Relaxed surfaces of La3CaAlS7 (P63)

Miller indices refer to the conventional cell with roughly a = 10.3 Å, c = 6.3 Å. A slab's termination, or an adsorbate's site, needn't be the most stable one. Unless it was free, the lattice is the bulk crystal's, which may come from another functional.

A (20-21) slab (6 Al, 6 Ca, 18 La and 42 S atoms), relaxed in r2SCAN with the first 24 atoms held:
72
Lattice="10.3347 0 0 5.1673 15.3808 0 0 0 26.0905" pbc="T T F"
S 12.423 7.397 11.459
S 12.113 11.239 11.463
S 8.739 1.214 11.721
Ca 10.335 9.146 11.669
S 8.556 7.084 11.896
S 8.246 10.927 11.9
S 1.93 0.876 12.193
La 13.024 13.976 12.465
S 10.025 14.276 12.593
Al 5.167 5.488 12.719
S 3.237 4.309 12.77
S 6.763 3.971 13.242
La 7.118 13.444 13.209
Al 10.335 1.209 13.326
La 4.639 1.864 13.27
La 10.863 5.647 13.358
La 3.217 9.448 13.419
Ca 10.335 11.69 13.488
S 5.167 7.312 14.025
La 7.646 8.916 14.163
S 5.502 11.003 14.162
S 10.645 9.134 14.405
S 15.167 14.649 14.441
S 10.335 3.033 14.631
Ca 10.388 4.006 7.423
S 2.092 6.156 7.961
S 2.079 2.358 8.141
S 13.895 11.234 8.12
S 8.748 2.071 8.299
S 8.255 5.793 8.275
S 7.133 10.905 8.572
La 13.059 8.858 9.043
S 10.137 9.189 8.971
S 8.216 14.372 9.431
La 9.705 11.993 9.508
La 0.452 0.675 9.609
La 7.236 8.222 9.584
Al 5.185 11.343 9.627
Ca 10.385 6.542 9.667
S 11.831 14.104 9.673
La 3.032 4.267 9.848
Al 10.083 15.307 10.086
La 7.729 3.746 10.25
S 5.131 2.093 10.516
S 5.484 5.836 10.505
S 10.594 4.131 10.924
S 4.93 9.431 10.913
S 5.134 13.207 11.032
S 12.415 12.515 15.183
S 8.736 6.408 15.371
Ca 10.389 14.286 15.487
S 6.954 1.057 15.631
S 8.586 12.186 15.626
S 3.226 0.839 15.839
La 7.788 3.838 15.923
S 12.255 5.882 16.043
Al 5.214 10.568 16.364
S 3.235 9.42 16.49
La 4.603 6.921 16.713
La 1.62 3.1 16.87
S 6.642 8.93 16.915
La 10.915 10.427 16.874
La 13.853 14.45 16.906
Al 10.251 6.389 17.083
S 5.085 4.121 17.219
La 7.531 14.056 17.6
Ca 5.222 1.466 17.672
S 5.234 12.352 17.739
S 0.421 0.651 18.041
S 9.734 4.386 18.039
S 10.366 8.22 18.295
S 10.358 14.203 18.282

A (11-20) slab (4 Al, 4 Ca, 12 La and 28 S atoms), relaxed in r2SCAN:
48
Lattice="6.2543 0 0 0 17.9002 0 0 0 26.1855" pbc="T T F"
La 6.071 11.236 8.217
S 0.162 8.251 8.333
S 1.581 3.573 8.535
S 3.36 10.66 8.72
S 5.015 13.694 8.844
La 6.192 1.276 8.998
La 0.105 5.665 9.999
S 4.948 17.046 10.136
Ca 1.903 8.899 10.233
S 3.501 6.582 10.25
Ca 4.903 8.913 10.435
Al 2.564 3.084 10.513
S 4.818 3.112 10.525
Al 5.869 14.97 10.477
S 1.827 14.951 10.583
S 1.784 1 10.929
S 0.291 11.141 10.889
La 3.179 12.465 11.052
S 1.629 4.322 12.124
S 0.352 7.586 12.181
S 4.899 14.261 12.409
La 3.192 16.645 12.448
S 3.403 9.738 12.519
La 6.231 2.152 13.123
La 3.104 6.798 13.063
La 0.065 10.205 13.738
S 0.276 17.112 13.667
S 1.772 12.589 13.776
S 3.479 1.365 14.005
S 4.756 4.628 14.061
La 0.052 14.385 15.133
S 4.911 7.95 15.256
S 3.418 15.709 15.296
S 4.954 11.899 15.603
S 1.691 5.838 15.661
Al 5.691 5.866 15.672
Al 2.742 11.88 15.709
Ca 1.775 0.037 15.751
S 0.374 2.368 15.935
Ca 5.03 0.051 15.952
S 1.821 9.804 16.05
La 3.232 3.285 16.187
La 3.065 7.674 17.187
S 1.888 13.156 17.341
S 0.233 16.19 17.466
S 4.708 5.377 17.65
S 3.289 0.699 17.852
La 2.944 15.614 17.968

A (20-21) slab (6 Al, 6 Ca, 18 La and 42 S atoms), relaxed in r2SCAN with the first 28 atoms held:
72
Lattice="10.3347 0 0 5.1673 15.3808 0 0 0 26.5544" pbc="T T F"
S 6.946 0.945 11.459
S 12.423 12.483 11.456
S 8.739 6.3 11.718
Ca 10.335 14.233 11.665
S 3.079 0.632 11.896
S 8.556 12.171 11.892
S 12.265 5.963 12.189
La 7.856 3.681 12.462
S 4.857 3.981 12.589
Al 5.167 10.574 12.716
S 3.237 9.395 12.766
La 1.95 3.149 13.205
S 6.763 9.057 13.238
Al 10.335 6.295 13.322
La 4.639 6.95 13.267
La 10.863 10.733 13.354
La 13.552 14.535 13.415
Ca 5.167 1.395 13.485
S 5.167 12.398 14.021
S 0.335 0.709 14.159
La 7.646 14.002 14.159
S 10 4.355 14.437
S 10.645 14.22 14.402
S 10.335 8.119 14.627
S 7.256 2.189 15.095
S 6.946 6.031 15.099
Ca 5.167 3.938 15.304
S 8.739 11.387 15.357
Ca 10.142 9.45 7.329
S 12.353 11.136 7.884
S 8.734 0.999 8.003
S 9.163 7.199 8.218
S 8.162 10.943 8.303
S 1.991 0.704 8.5
S 10.118 14.346 8.947
La 13.004 14.108 9.057
S 3.051 4.299 9.197
Al 10.358 1.096 9.511
La 4.484 1.789 9.608
S 6.629 3.872 9.618
Ca 10.355 11.686 9.687
La 7.251 13.458 9.651
La 10.724 5.548 9.794
Al 4.912 5.108 10.047
La 13.444 9.644 10.006
S 5.059 7.308 10.335
La 7.757 8.849 10.366
S 5.51 10.996 10.497
S 10.681 9.201 10.741
S 4.904 14.588 10.809
S 10.29 2.926 10.935
S 3.352 1.815 15.456
S 3.228 5.824 15.59
S 12.304 11.097 15.822
La 7.871 8.691 16.213
Al 10.336 0.323 16.383
S 13.56 14.509 16.433
La 4.584 11.99 16.712
La 12.176 8.236 16.807
La 5.806 0.364 16.909
S 4.836 9.109 16.948
S 6.609 14.039 16.872
La 8.643 4.563 17.048
Al 10.332 11.553 16.985
La 2.363 3.694 17.52
Ca 5.318 6.409 17.581
S 10.313 2.156 17.673
S 5.222 3.608 18.032
S 11.136 5.834 18.035
S 10.032 9.583 18.023
S 10.397 13.433 18.135
S 7.778 6.828 18.332

A (21-31) slab (8 Al, 8 Ca, 24 La and 56 S atoms), relaxed in r2SCAN with the first 40 atoms held:
96
Lattice="12.0798 0 0 -2.0554 16.0949 0 0 0 27.3104" pbc="T T F"
La 1.132 2.915 11.504
S 10.56 1.343 11.638
Al 4.679 0.21 11.783
S 7.154 3.139 11.819
Ca 7.876 5.773 11.915
La 2.85 8.205 12.041
S 8.578 8.434 12.029
S 5.172 10.23 12.211
S 7.78 14.026 12.273
S 0.016 8.262 12.44
S -1.339 11.794 12.354
S 10.463 5.102 12.487
La 3.532 12.788 12.506
S 2.209 5.272 12.72
S 3.518 1.805 12.85
S 4.47 15.603 12.887
La 7.903 11.255 12.982
Ca 6.257 7.997 13.403
La 4.921 4.313 13.54
S -1.284 15.22 13.771
La 9.292 2.78 14.015
S 2.032 10.918 14.338
Al 8.663 14.646 14.262
S 0.271 2.761 14.365
La 9.974 7.363 14.48
S 7.322 5.79 14.613
Al 1.441 4.657 14.758
S 3.916 7.587 14.795
Ca 4.638 10.22 14.891
La -0.388 12.652 15.017
S 5.34 12.881 15.005
S 6.597 2.378 15.249
S 1.934 14.678 15.186
S 9.558 0.146 15.329
S 8.858 12.709 15.415
La 2.349 1.141 15.481
S 7.225 9.549 15.462
S -1.029 9.72 15.696
S 0.28 6.252 15.825
S 3.287 3.955 15.862
S 1.293 12.551 7.315
S 5.437 6.11 7.866
La 1.789 10.101 8.265
Ca 11.317 1.251 8.437
S 8.547 1.908 8.393
S 4.662 9.724 8.586
La 1.805 14.688 8.837
S 8.405 14.853 8.929
La 6.297 3.54 9.056
S -0.079 4.009 9.209
S -0.889 9.419 9.202
S 8.606 5.868 9.287
Al 3.876 5.88 9.388
S 2.091 7.24 9.431
La 6.98 8.234 9.407
S 1.658 0.46 9.484
S 5.507 0.706 9.714
S 3.625 3.759 9.913
Al 5.543 11.303 9.853
S 4.574 13.3 9.895
S 7.698 11.033 9.97
La -0.74 6.67 10.149
Ca 9.605 3.486 10.286
La 6.25 15.857 10.384
S 1.905 10.8 10.922
La -1.819 14.578 10.949
Al -0.259 10.151 11.24
S 5.243 6.6 11.302
S 1.354 14.386 11.567
La 4.659 15.65 15.871
Ca 2.949 12.331 16.522
La 1.718 8.72 16.712
S 9.626 3.563 16.873
La 5.92 7.355 16.989
Al 7.396 3.068 17.252
S 8.972 7.172 17.342
La 6.405 12.052 17.488
S 4.266 10.118 17.57
Al 10.11 9.1 17.691
S -1.196 15.682 17.742
S 0.516 12.288 17.804
La 10.204 0.866 17.936
Ca 1.654 14.788 18.026
S 4.224 13.946 18.191
S 3.821 1.396 18.265
S 6.307 4.745 18.28
La 11.169 5.661 18.275
S 3.326 6.914 18.296
S 7.532 1.146 18.375
La 9.944 12.974 18.357
La 3.563 4.271 18.596
S 8.711 10.547 18.741
S -0.19 8.332 18.872
S 7.692 14.328 18.911
S 0.679 3.529 19.367
Ca 1.672 1.183 19.685

A (11-21) slab (6 Al, 6 Ca, 18 La and 42 S atoms), relaxed in r2SCAN with the first 26 atoms held:
72
Lattice="12.0798 0 0 -1.1827 12.0218 0 0 0 28.2586" pbc="T T F"
S 1.029 8.936 11.939
S 7.996 10.883 12.185
S 4.141 0.126 12.471
Ca 7.442 8.21 12.548
S 1.062 2.583 12.701
S 6.907 5.558 12.936
Al 0.178 4.639 13.035
S 7.388 1.761 13.204
La 10.446 1.418 13.272
S 10.048 7.761 13.317
S 10.125 4.233 13.673
La 4.177 6.466 13.842
La 5.344 10.973 13.761
S -0.678 11.316 13.938
S 4.372 3.412 14.176
S 1.339 5.92 14.463
Ca 9.061 9.996 14.54
La 2.738 1.163 14.857
La 0.388 8.677 14.938
S 3.222 9.08 14.938
Al 6.218 2.418 15.027
S 6.739 8.698 15.167
La 8.548 6.211 15.427
S 9.276 0.232 15.787
S 5.45 0.487 15.923
S 0.337 2.434 16.169
Ca 4.269 4.42 7.981
S 1.639 5.022 8.019
S 4.653 7.198 8.208
S 8.477 10.767 8.746
S 3.589 2.099 9.16
La 5.632 9.695 9.196
S 2.791 10.026 9.158
S 6.854 4.045 9.46
La 2.201 7.185 9.732
La 1.074 2.925 9.799
S 6.727 0.323 10.093
Al 8.914 0.284 10.086
S 8.332 7.567 10.08
S -0.217 11.874 10.31
Ca 5.868 6.327 10.394
S 10.113 2.134 10.526
La 10.343 9.614 10.784
Al 1.722 10.881 10.923
La 9.08 4.915 11.018
S -0.127 5.482 10.976
La 5.226 2.613 11.285
S 3.537 5.221 11.356
S 4.9 8.661 11.88
S 7.335 3.68 16.504
Ca 10.691 11.806 16.534
S 4.177 6.166 16.854
S 10.089 9.069 16.874
La 1.51 4.974 17.032
Al 3.419 8.313 17.042
S 10.626 5.134 17.519
S 1.192 11.444 17.601
S 1.296 7.783 17.721
La 7.29 10.078 17.749
La 9.467 2.335 17.938
S 7.532 7.039 18.163
S 4.549 9.538 18.523
La 4.978 0.262 18.58
S 3.576 2.981 18.75
La 5.94 4.762 18.654
Ca 1.279 1.587 18.759
S 7.628 0.484 19.074
S 11.211 0.024 19.217
Al 9.33 6.032 19.181
La -0.562 9.447 19.17
S 8.352 4.132 19.983
S 10.318 7.468 20.539

A (12-31) slab (8 Al, 8 Ca, 24 La and 56 S atoms), relaxed in r2SCAN with the first 42 atoms held:
96
Lattice="12.0798 0 0 2.0554 16.0949 0 0 0 29.1696" pbc="T T F"
S 7.379 6.817 12.144
S 12.417 5.52 12.18
S 4.404 0.007 12.318
S 13.363 11.093 12.291
S 9.276 3.292 12.355
S 5.45 3.573 12.423
S 10.627 8.582 12.45
La 3.626 15.712 12.418
La 1.605 8.266 12.601
S 4.578 12.923 12.64
S 9.978 15.788 12.634
S 7.61 10.422 12.983
Ca 11.863 3.02 13.194
La 11.786 13.443 13.501
La 9.765 5.997 13.684
S 3.743 6.373 13.771
S 2.389 2.775 14.05
Al 9.456 9.669 14.053
S 11.328 0.547 14.225
La 5.976 8.411 14.199
Al 6.655 15.775 14.549
Ca 1.402 5.243 14.681
S 7.538 13.7 14.734
La 8.598 1.65 14.878
S 10.618 11.264 15.12
S 3.575 9.967 15.155
S 7.643 4.454 15.293
S 12.514 7.739 15.331
S 4.522 15.54 15.267
La 4.809 4.064 15.393
S 8.688 8.02 15.399
S 1.785 13.029 15.425
S 5.76 1.275 15.616
S 11.16 4.14 15.61
La 4.843 12.713 15.576
S 10.848 14.869 15.958
Ca 3.021 7.467 16.169
La 0.889 1.795 16.477
La 13.003 10.444 16.66
S 6.981 10.821 16.746
S 5.627 7.222 17.025
Al 12.694 14.116 17.028
S 11.4 12.98 7.711
Ca 8.881 12.143 8.178
S 10.138 9.732 8.354
S 0.907 4.619 8.851
S 9.097 1.101 9.23
La 4.414 9.032 9.298
S 3.125 11.47 9.298
S 7.249 3.964 9.442
S 8.114 14.769 9.438
S 6.685 10.796 9.468
La 12.257 11.109 9.488
La 10.157 3.672 9.57
S 9.993 6.443 9.73
Al 12.19 6.448 9.718
Ca 10.879 14.53 9.723
S 1.389 8.267 9.763
S 4.405 6.13 10.033
La 8.666 9.022 10.478
La 6.653 1.37 10.655
S 0.689 1.889 10.913
Al 6.232 5.185 11.003
La 2.71 4.131 11.144
S 10.124 12.241 11.263
S 13.39 14.376 11.328
Al 3.343 11.409 11.521
Ca 10.299 0.712 11.584
La 7.466 13.218 11.655
S 4.269 9.346 11.967
La 9.213 12.791 16.926
S 2.525 4.932 17.179
Al 7.956 4.218 17.529
La 11.836 6.467 17.807
S 8.727 2.006 17.975
Ca 4.568 9.678 17.95
S 13.903 15.721 18.113
La 8.125 8.337 18.155
La 5.996 1.043 18.314
S 5.851 3.864 18.336
S 10.838 9.001 18.297
S 3.144 1.509 18.375
S 11.812 12.569 18.363
S 4.063 12.441 18.494
S 2.269 8.25 18.649
S 9.147 5.682 18.679
S 12.188 3.364 18.986
S 7.302 14.439 19.021
La 4.115 6.067 19.271
La 4.4 15.072 19.273
Ca 6.533 11.764 19.407
La 10.78 1.373 19.951
Al 2.009 2.632 20.059
S 6.228 9.212 20.086
S 3.084 4.211 21.069
S 1.159 0.8 21.202
